Relaxed structures from a DFT study of antisite disorder in IrAl (Pm-3m); long-range order parameter 0.00, where 1 is ordered and 0 random

They can include metastable forms, forms that only their symmetry keeps from distorting, and reference structures, such as a clean host or a free molecule. Many lattices were held, and may come from another functional. Learned potentials proposed many of the starting structures, and made any amorphous part.

A periodic cell (106 Al and 106 Ir atoms), relaxed in PBEsol with the lattice free:
212
Lattice="0.0861 -12.3777 5.9591 3.3199 -6.0782 -11.6591 16.0095 2.9118 2.8286" pbc="T T T"
Ir 4.761 -7.792 -10.256
Al 7.382 -7.095 -9.866
Ir 5.092 -5.074 -9.684
Al 15.995 -3.501 -8.889
Ir 9.488 -6.138 -8.817
Ir 6.78 -9.18 -8.451
Al 3.115 -8.66 -8.515
Ir 9.519 -8.866 -8.381
Al 7.007 -4.747 -8.145
Ir 18.003 -5.013 -7.936
Al 5.292 -7.218 -7.845
Ir 11.589 -7.483 -7.539
Al 11.471 -4.907 -7.5
Al 11.603 -10.158 -7.351
Ir 14.289 -5.066 -7.341
Al 4.233 -4.706 -7.271
Al 5.09 -10.528 -7.153
Al 7.96 -7.32 -7.011
Ir 9.302 -11.256 -6.876
Al 14.042 -7.722 -6.76
Ir 4.533 -14.243 -6.709
Ir 8.925 -4.43 -6.664
Al 18.661 -2.861 -6.558
Ir 16.197 -3.417 -6.445
Ir 3.509 -6.847 -6.064
Al 7.378 -9.838 -5.976
Ir 16.434 -6.351 -6.021
Ir 6.248 -5.769 -5.965
Ir 12.828 -3.234 -6.02
Al 6.38 -12.633 -5.816
Al 6.738 -3.357 -5.847
Ir 9.707 -8.807 -5.72
Al 10.153 -6.382 -5.694
Al 13.441 -12.46 -5.642
Al 3.424 -12.11 -5.62
Al 3.235 -9.337 -5.614
Al 16.234 -8.939 -5.545
Ir 12.63 -5.971 -5.393
Al 10.403 -2.7 -5.442
Al 3.542 -15.901 -5.153
Al 6.19 -15.399 -5.203
Al 5.382 -8.029 -4.83
Ir 18.584 -8.006 -4.79
Al 10.879 -10.885 -4.728
Al 11.825 -8.182 -4.732
Ir 14.75 -4.717 -4.674
Al 14.709 -2.161 -4.738
Ir 5.335 -10.616 -4.571
Al 14.139 -10.203 -4.544
Al 8.216 -5.033 -4.455
Al 4.339 -4.616 -4.526
Ir 7.954 -16.872 -4.427
Al 18.074 -10.826 -4.434
Ir 1.693 -5.083 -4.41
Al 17.311 -4.477 -4.35
Ir 14.914 -14.066 -4.256
Ir 8.442 -11.821 -4.343
Ir 17.337 -1.997 -4.276
Al 8.46 -14.291 -4.185
Ir 7.74 -7.609 -4.219
Ir 14.255 -7.788 -4.135
Al 11.398 -13.844 -4.032
Ir 4.486 -13.616 -4.035
Ir 10.69 -4.612 -3.958
Ir 12.139 -1.853 -3.645
Al 16.483 -6.862 -3.487
Al 3.272 -6.763 -3.468
Ir 12.959 -11.957 -3.203
Al 15.712 -11.967 -3.178
Al 6.481 -3.344 -3.185
Al 7.533 -9.922 -3.088
Al 12.955 -4.136 -3.114
Ir 10.066 -15.693 -3.002
Ir 16.609 -9.413 -2.98
Ir 2.929 -2.918 -3.043
Al 6.448 -12.533 -2.899
Ir 10.127 -9.132 -2.905
Al 16.428 -0.26 -2.881
Ir 2.806 -15.636 -2.757
Ir 12.86 -15.586 -2.811
Ir 3.529 -9.096 -2.812
Al 9.66 -6.594 -2.832
Al 3.691 -11.72 -2.557
Al 15.71 -3.509 -2.575
Al 10.131 -11.899 -2.468
Al 12.569 -9.377 -2.502
Ir 12.192 -6.791 -2.479
Al 6.896 -5.904 -2.453
Al 9.14 -3.512 -2.45
Ir 17.145 -13.681 -2.079
Al 5.701 -8.189 -2.126
Ir 14.568 -5.723 -2.142
Ir 4.727 -4.799 -1.964
Al 1.471 -1.15 -1.936
Al 14.094 -1.482 -1.848
Ir 17.377 -5.256 -1.682
Al 2.209 -4.969 -1.68
Ir 5.123 -1.903 -1.745
Ir 7.827 -1.508 -1.716
Al 4.495 -14.213 -1.641
Ir 11.503 -13.751 -1.555
Al 17.858 -11.032 -1.475
Ir 5.581 -10.539 -1.466
Ir 1.34 -8.009 -1.536
Ir 8.033 -8.072 -1.421
Al 8.821 -14.128 -1.264
Ir 14.401 -13.725 -1.343
Ir 14.464 -8.238 -1.318
Al 11.514 -2.185 -1.273
Al 17.415 -7.887 -1.195
Al 11.16 -4.856 -1.188
Ir 8.138 -11.512 -1.127
Al 14.168 -11.092 -1.142
Al 3.714 -7.076 -0.897
Ir 11.68 -10.948 -0.781
Ir 8.678 -5.621 -0.612
Al 7.028 -3.739 -0.622
Ir 13.791 -3.563 -0.555
Ir 6.483 -13.526 -0.543
Al 10.71 -7.383 -0.521
Al 3.296 -9.738 -0.351
Al 9.535 -9.746 -0.308
Al 3.143 -2.721 -0.326
Ir 9.828 -0.46 -0.309
Al 16.4 -0.399 -0.259
Ir 3.021 -0.081 -0.266
Al 12.663 0.312 -0.21
Ir 16.061 -10.014 -0.101
Ir 6.085 -6.498 -0.103
Al 15.709 -6.391 -0.036
Al 16.233 -3.378 -0.017
Ir 9.583 -3.16 -0.013
Ir 3.006 -15.275 0.074
Al 16.256 -12.604 0.07
Ir 3.701 -12.338 0.114
Ir 6.062 -0.191 0.054
Ir 13.066 -6.227 0.17
Al 12.739 -12.847 0.384
Al 12.834 -9.136 0.355
Al 6.636 -8.973 0.537
Ir 10.038 -12.65 0.636
Ir 3.521 -5.163 0.562
Al 6.179 -11.549 0.747
Ir 5.3 -2.979 0.81
Ir 2.276 -7.756 1.082
Ir 11.92 -1.523 1.118
Ir 17.5 -7.947 1.195
Ir 8.814 -7.783 1.154
Al 14.775 1.509 1.242
Al 12.169 -3.901 1.338
Ir 8.195 1.009 1.325
Ir 10.992 1.419 1.315
Ir 10.37 -5.42 1.357
Ir 7.784 -1.701 1.427
Al 4.921 -14.05 1.497
Ir 1.538 -13.433 1.468
Al 14.347 -1.99 1.478
Ir 1.927 -10.816 1.644
Al 7.88 -13.326 1.72
Ir 8.316 -10.647 1.739
Al 17.752 -10.459 1.682
Al 4.683 -7.569 1.653
Al 14.727 -4.684 1.731
Ir 7.871 -4.434 1.741
Al 14.819 -10.871 1.809
Al 10.946 -10.407 1.785
Ir 4.557 -10.142 1.838
Al 1.665 -4.231 1.794
Ir 11.406 -7.774 1.939
Al 14.118 -7.536 1.908
Al 5.32 -4.961 2.3
Al 9.927 -0.509 2.439
Al 16.317 -0.335 2.508
Ir 9.958 -3.013 2.624
Ir 6.812 -6.865 2.707
Ir 16.481 -2.871 2.843
Ir 3.572 -12.506 2.944
Al 0.783 -6.622 2.858
Ir 13.105 -9.589 3.039
Ir 12.746 -5.658 3.034
Al 12.701 -0.182 3.004
Al 10.061 -12.791 3.143
Al 12.709 -11.998 3.091
Ir 15.765 -8.93 3.084
Al 16.414 -6.463 3.109
Ir 6.2 -12.016 3.254
Al 6.475 -9.353 3.294
Ir 3.231 -6.109 3.274
Al 9.329 -8.909 3.376
Al 3.037 -8.642 3.367
Ir 9.371 -6.416 3.555
Ir 12.692 -2.726 3.58
Al 1.61 -10.692 4.19
Al 14.817 -1.676 4.333
Ir 14.827 -11.408 4.417
Ir 11.022 -10.686 4.438
Al 14.466 -4.466 4.391
Ir 8.286 -10.919 4.505
Ir 4.29 -10.42 4.527
Al 13.991 -7.548 4.507
Ir 11.403 -7.99 4.617
Ir 10.856 -4.387 4.668
Ir 5.167 -7.78 4.984
Al 7.538 -7.114 5.103
Ir 15.914 -6.188 5.53
Ir 15.796 -9.03 5.695
Ir 0.353 -12.22 5.77
Ir 13.135 -9.657 5.88
Ir 12.859 -5.757 5.923
Al 6.573 -9.87 5.957
Al 9.619 -9.323 6.119
Al 14.298 -7.688 7.199

A periodic cell (106 Al and 106 Ir atoms), relaxed in PBEsol with the lattice free:
212
Lattice="-3.202 12.166 6.099 3.146 -5.955 11.9116 15.8121 2.9985 -0.0118" pbc="T T T"
Ir 5.176 1.425 0.937
Ir 14.387 4.308 1.117
Ir 11.159 3.917 1.268
Ir 8.023 1.318 1.393
Al 7.875 5 1.735
Al 1.122 2 1.822
Al 12.925 2.67 2.534
Al 6.305 2.822 2.6
Al 12.646 5.542 2.607
Al 6.118 -0.132 2.663
Ir 3.215 6.033 2.771
Al 3.296 0.481 2.88
Ir 3.502 3.003 2.935
Ir 6.216 6.531 2.888
Al 9.519 2.967 2.955
Al 15.587 2.991 3.029
Ir 9.909 5.683 2.993
Ir 15.052 6.088 3.1
Ir 9.768 0.136 3.199
Ir -0.264 5.692 3.591
Ir 8.403 7.776 4.024
Al 7.676 1.262 4.217
Ir 11.588 3.993 4.216
Al 1.643 4.234 4.204
Ir 7.638 4.194 4.16
Al 4.953 4.63 4.216
Ir 1.25 1.552 4.347
Ir 4.53 -1.218 4.372
Ir 5.234 1.534 4.519
Al 13.437 7.571 4.475
Ir 10.963 7.772 4.467
Ir 8.174 10.52 4.478
Al 1.876 -1.873 4.569
Al 11.402 1.468 4.571
Al 14.02 4.575 4.745
Al 4.783 9.868 4.692
Ir 13.827 2.001 4.779
Ir 13.692 10.117 4.753
Ir 11.103 10.509 4.791
Ir 4.578 7.217 4.949
Ir 1.236 10.397 4.865
Ir 1.688 6.867 5.053
Al 9.842 5.605 5.42
Al 6.951 6.28 5.395
Al 9.257 -0.178 5.583
Al 2.977 0.344 5.637
Ir 9.386 2.471 5.635
Ir -0.44 3.476 5.743
Al 6.056 11.9 5.689
Ir 3.331 2.981 5.811
Al 12.848 12.14 5.795
Ir 9.364 12.479 5.777
Al 15.956 2.884 5.938
Ir 6.791 8.751 5.868
Ir 15.512 0.202 5.97
Al 6.589 3.032 6.042
Ir 3.405 11.523 6.141
Al -0.05 12.337 6.082
Al 3.371 5.497 6.23
Al -0.457 5.992 6.2
Ir 6.381 -0.225 6.33
Ir 12.252 5.965 6.302
Ir -0.432 8.654 6.28
Ir 3.005 8.915 6.443
Ir 9.524 9.069 6.384
Al 13.081 0.118 6.485
Al 12.342 3.354 6.472
Ir 12.28 8.757 6.529
Al 1.263 2.198 6.984
Ir 8.214 4.732 7.032
Ir 1.817 -1.473 7.194
Al 4.321 -1.448 7.158
Ir 7.722 10.872 7.214
Ir 11.421 13.609 7.173
Al 4.826 1.493 7.264
Al 7.681 13.49 7.353
Al 10.927 -1.187 7.543
Al 8.069 1.401 7.461
Al 5.083 7.865 7.469
Ir 1.115 10.718 7.547
Ir 11.233 10.948 7.527
Al 8.215 -1.343 7.619
Ir 14.218 2.231 7.562
Ir 1.37 4.755 7.635
Al 14.231 5.003 7.559
Al 5.783 5.103 7.629
Al 1.499 7.324 7.572
Al 10.706 1.675 7.693
Al 7.929 7.438 7.708
Al 5.05 10.608 7.731
Al 10.665 7.373 7.838
Al -1.481 10.391 7.757
Al 10.637 4.737 7.898
Ir 14.25 7.662 8.007
Al 13.717 10.582 7.959
Al 3.564 3.488 8.23
Ir 6.256 -2.357 8.492
Ir 6.434 2.929 8.576
Ir 3.695 6.124 8.61
Al 15.558 0.145 8.705
Al 2.829 0.049 8.842
Ir 16.151 3.806 8.838
Al 2.701 9.244 8.938
Ir 9.449 12.296 8.856
Ir 3.388 -2.988 9.005
Al 6.27 0.134 8.983
Ir 12.492 0.426 8.952
Ir 9.394 9.194 9.124
Ir 6.574 9.276 9.124
Ir 9.41 0.174 9.226
Ir 12.2 3.22 9.186
Al 0.126 3.307 9.202
Ir 0.098 8.725 9.169
Al 8.838 3.29 9.312
Ir 12.269 8.882 9.326
Ir 12.251 6.136 9.379
Al -0.161 6.199 9.393
Ir 12.427 12.663 9.389
Al 9.652 -2.611 9.47
Ir 9.103 6.017 9.491
Ir 6.367 6.477 9.566
Ir 4.414 1.551 9.939
Al 5.209 -4.198 10.04
Ir 17.176 1.461 10.095
Al 2.151 4.909 10.136
Ir 7.858 -4.106 10.213
Ir 17.212 -1.381 10.211
Ir 14.47 1.957 10.161
Al 4.945 4.503 10.218
Al 14.154 4.644 10.24
Ir 4.391 10.561 10.237
Ir 14.359 -1.753 10.406
Al 1.973 1.906 10.436
Al 10.986 10.785 10.434
Al 4.984 -1.696 10.542
Al 4.681 7.978 10.451
Al 8.121 10.801 10.489
Al 11.21 -0.934 10.568
Ir 2.118 7.367 10.63
Ir 7.585 -1.253 10.709
Al 10.91 1.755 10.663
Al 10.579 7.656 10.743
Ir 13.885 10.659 10.658
Ir 7.44 1.536 10.783
Al 10.764 4.666 10.819
Al 7.939 7.894 10.843
Ir 14.435 7.545 10.93
Ir 7.351 4.347 10.957
Al 15.999 -3.154 11.64
Al 3.093 -0.055 11.584
Al 2.827 -2.848 11.664
Al 13.309 0.257 11.666
Al 15.9 3.088 11.729
Al 12.363 -2.91 11.803
Al 12.857 3.178 11.899
Ir 3.312 3.465 11.858
Ir 0.206 8.814 11.923
Ir 9.874 -2.486 12.041
Ir 9.433 0.264 12.03
Al 5.71 2.858 12.033
Al 12.539 6.289 12.009
Al 2.923 9.415 11.955
Al 5.967 0.1 12.128
Ir 15.774 0.288 12.08
Ir 9.355 3.066 12.132
Al 0.667 3.508 12.124
Al 12.588 9.114 12.056
Ir 6.302 9.372 12.089
Ir 6.07 -3.295 12.181
Al 3.453 5.952 12.242
Al 0.179 6.319 12.175
Ir 9.267 9.51 12.22
Al 6.252 6.16 12.293
Ir 8.904 6.064 12.352
Ir 14.53 5.041 12.706
Ir 1.703 1.399 13.053
Al 7.817 -1.45 13.211
Ir 11.646 1.497 13.226
Ir 4.284 -1.412 13.251
Al 7.682 1.743 13.448
Ir 11.228 4.723 13.364
Ir 14.085 10.733 13.446
Al 17.277 1.834 13.533
Ir 2.091 7.54 13.514
Al 14.478 7.469 13.604
Al 10.608 7.607 13.563
Al 14.237 1.524 13.705
Al 4.755 8.095 13.707
Ir 11.237 10.408 13.736
Al 4.109 1.168 13.885
Ir 7.115 4.18 13.857
Ir 1.859 4.765 13.879
Al 7.848 7.778 13.869
Al 4.458 4.067 14.035
Ir 15.487 3.423 14.573
Al 9.773 3.104 14.674
Al 12.994 3.674 14.698
Ir 16.064 5.953 14.935
Al 0.087 6.519 14.918
Ir 12.485 6.608 14.915
Al 12.82 9.075 14.98
Ir 9.142 9.536 15.048
Ir 9.223 5.653 15.061
Al 3.488 6.173 15.184
Ir 2.895 2.611 15.5
Al 5.936 2.57 15.541
Al 6.205 5.832 15.539
Al 10.642 7.694 16.199
Ir 14.599 7.75 16.239
Ir 1.644 4.962 16.513
Ir 7.646 7.594 16.503
Al 0.074 6.346 17.74

A periodic cell (106 Al and 106 Ir atoms), relaxed in PBEsol with the lattice free:
212
Lattice="-0.0226 -6.2708 12.749 -8.968 9.1366 6.2565 -11.9163 -9.1529 -3.0396" pbc="T T T"
Ir -10.381 -8.072 -1.076
Al -5.484 -3.208 -0.089
Al -12.006 -6.422 -0.046
Ir -14.688 -6.187 0.308
Ir -9.403 -5.973 0.326
Al -8.749 -2.871 0.34
Al -12.106 -9.168 0.434
Ir -1.52 1.4 1.113
Ir -7.279 -4.555 1.271
Al -10.787 -4.295 1.422
Ir -4.549 -1.176 1.358
Ir -10.699 -1.816 1.612
Al -1.741 -1.227 1.626
Ir -13.584 -1.952 1.663
Al -4.156 1.426 1.809
Ir -13.073 -7.394 2.017
Ir -10.24 -8.066 2.083
Al -13.693 -4.836 2.115
Al -6.839 -2.258 2.062
Ir -15.039 0.349 2.626
Al -5.716 -6.092 2.698
Ir -8.603 -0.587 2.665
Al -12.175 -0.032 2.748
Al -8.888 -5.84 2.83
Ir -5.032 -3.736 2.785
Al -6.177 0.123 2.92
Al -17.736 0.244 2.938
Al -6.278 2.907 2.94
Al -2.632 -3.416 2.959
Al -17.567 -3.023 2.982
Ir -8.779 3.129 3.043
Ir -15.33 -6.361 3.333
Ir -12.032 -3.49 3.334
Ir -9.044 -3.232 3.268
Ir -11.963 -12.242 3.353
Ir -2.724 0.197 3.412
Ir -11.869 2.328 3.43
Al -11.751 -6.056 3.465
Ir -15.149 -3.293 3.52
Al -12.186 -9.008 3.559
Al -4.351 -1.63 3.984
Al -9.786 1.044 4.161
Ir -10.625 -1.336 4.294
Ir -13.412 -1.315 4.397
Al -15.992 -1.131 4.382
Ir -4.819 4.304 4.441
Ir -6.861 -1.92 4.458
Ir -4.822 1.572 4.51
Al -13.697 1.154 4.73
Ir -12.94 4.445 4.716
Al -10.091 -7.793 4.835
Ir -1.988 -1.967 4.847
Al -19.489 -1.404 4.835
Al -10.486 -10.771 4.906
Al -13.692 -10.568 4.936
Al -7.502 4.417 4.867
Ir -10.152 -5.07 4.967
Al -16.494 -4.855 4.994
Ir -7.399 0.853 5.01
Ir -16.515 1.341 4.961
Ir -10.259 4.285 4.969
Ir -13.573 -5.051 5.075
Al -4.89 -4.664 5.059
Al -7.673 -4.527 5.243
Ir -14.091 -7.752 5.258
Al -7.386 -7.857 5.473
Al -11.459 2.256 5.834
Ir -11.822 -3.021 5.935
Al -14.491 -2.903 5.89
Ir -9.041 -2.578 5.99
Ir -14.795 3.15 5.953
Ir -11.616 6.465 6.041
Ir -12.215 -12.314 6.109
Ir -11.914 -9.137 6.089
Al -5.57 -0.596 6.13
Al -9.172 6.228 6.052
Ir -3.145 0.039 6.197
Al -8.793 2.712 6.319
Al -11.919 -6.46 6.374
Al -12.054 -0.49 6.39
Al -18.046 -2.971 6.47
Al -3.537 -2.806 6.489
Ir -6.181 2.862 6.504
Al -17.707 -0.177 6.554
Al -14.911 -0.217 6.618
Ir -9.621 0.289 6.645
Ir -9.117 -9.401 6.679
Ir -6.215 -6.114 6.665
Ir -3.251 -6.008 6.654
Ir -6.02 -3.114 6.722
Ir -9.045 -6.598 6.839
Al -14.876 -6.086 6.873
Al -14.897 -9.269 7.121
Al -12.618 4.117 7.324
Ir -13.267 1.519 7.432
Ir -7.406 5.335 7.411
Ir -17.083 -5.142 7.56
Al -13.074 -4.292 7.623
Al -7.33 0.918 7.592
Al -10.695 -11.124 7.726
Ir -10.548 -4.513 7.691
Al -1.494 -4.762 7.783
Ir -16.335 1.565 7.817
Ir -10.113 4.403 7.783
Ir -7.989 -4.407 7.913
Al -10.404 -1.941 7.912
Al -7.767 -1.791 8.037
Ir -13.587 -1.882 8.082
Al -4.68 1.2 8.122
Al -10.623 -7.915 8.192
Al -4.696 -4.753 8.227
Al -19.414 -4.475 8.245
Al -15.811 -3.09 8.181
Ir -13.436 -10.995 8.292
Ir -7.379 -8.193 8.274
Ir -13.172 -7.683 8.309
Al -19.524 -1.516 8.277
Al -10.61 2.023 8.271
Ir -4.319 -1.496 8.409
Ir -4.758 -7.572 8.468
Al -7.045 3.464 8.825
Al -16.059 -7.159 8.892
Ir -11.553 -0.091 8.916
Al -14.727 0.159 9.223
Ir -14.562 -5.257 9.291
Al -17.381 -0.25 9.334
Ir -9.507 -9.679 9.44
Ir -6.573 -5.95 9.436
Al -11.87 -5.795 9.418
Ir -6.228 -3.136 9.497
Ir -17.823 -2.8 9.543
Al -11.481 -14.953 9.602
Al -2.897 -3.174 9.649
Ir -6.465 -0.286 9.643
Ir -8.877 6.342 9.595
Ir -9.324 -6.099 9.67
Al -8.975 0.359 9.667
Al -12.131 -9.518 9.753
Ir -15.102 -9.249 9.772
Ir -2.761 -5.754 9.834
Ir -11.427 -12.257 9.891
Al -5.727 -9.573 9.871
Ir -9.335 -3.29 9.871
Al -11.801 -2.93 9.864
Ir -12.181 3.178 9.88
Al -8.962 -12.409 9.957
Ir -18.136 -6.462 10.148
Ir -9.14 2.97 10.117
Al -14.442 -2.829 10.259
Al -7.671 -7.968 10.796
Al -6.833 1.879 10.824
Al -13.667 -7.348 10.863
Al -4.916 -4.806 10.901
Ir -13.187 -0.78 10.872
Al -16.379 -4.645 10.968
Ir -13.515 -11.175 11.146
Al -10.485 -7.821 11.116
Ir -4.845 -7.499 11.117
Ir -10.413 -1.095 11.12
Al -19.15 -4.339 11.196
Ir -4.527 -1.98 11.155
Ir -15.999 -1.005 11.157
Ir -7.716 -10.604 11.309
Al -1.153 -4.323 11.283
Al -7.819 -1.749 11.264
Al -10.909 1.411 11.251
Al -16.271 -7.838 11.424
Ir -12.944 -4.57 11.369
Al -10.653 4.59 11.377
Al -10.474 -10.685 11.511
Ir -7.553 -4.558 11.479
Al -13.593 1.633 11.451
Al -10.434 -4.853 11.65
Ir -12.237 -9.079 12.302
Al -3.004 -6.285 12.36
Ir -17.554 -2.788 12.371
Al -5.769 -0.162 12.435
Ir -15.004 -6.021 12.638
Ir -14.871 -3.048 12.646
Al -12.016 -2.477 12.585
Al -8.756 2.773 12.589
Al -14.822 -9.75 12.74
Ir -8.897 -6.733 12.676
Al -3.124 -3.257 12.687
Al -17.831 -6.365 12.794
Al -6.384 -6.434 12.77
Al -6.03 -3.227 12.809
Ir -12.176 -6.477 12.915
Ir -9.437 -2.905 12.977
Al -14.62 -0.467 13.231
Ir -12.1 0.149 13.165
Al -9.57 -0.383 13.278
Ir -7.311 -1.369 13.909
Ir -16.305 -8.122 13.959
Ir -19.08 -4.574 14.02
Al -16.469 -4.327 14.021
Ir -7.689 -4.712 14.106
Al -13.375 -4.485 14.061
Ir -10.3 -5.026 14.293
Ir -4.52 -1.997 14.315
Al -7.673 1.112 14.339
Ir -10.135 1.8 14.348
Ir -13.326 -2.059 14.726
Ir -16.369 -1.805 14.671
Al -10.862 -1.937 14.998
Al -8.793 3.26 15.822
Ir -8.998 -0.395 15.883
Al -6.207 -0.353 15.941
Ir -11.928 0.153 15.933
Al -15.045 -3.304 16.155
Al -10.215 1.487 17.029
Ir -7.53 1.56 17.497
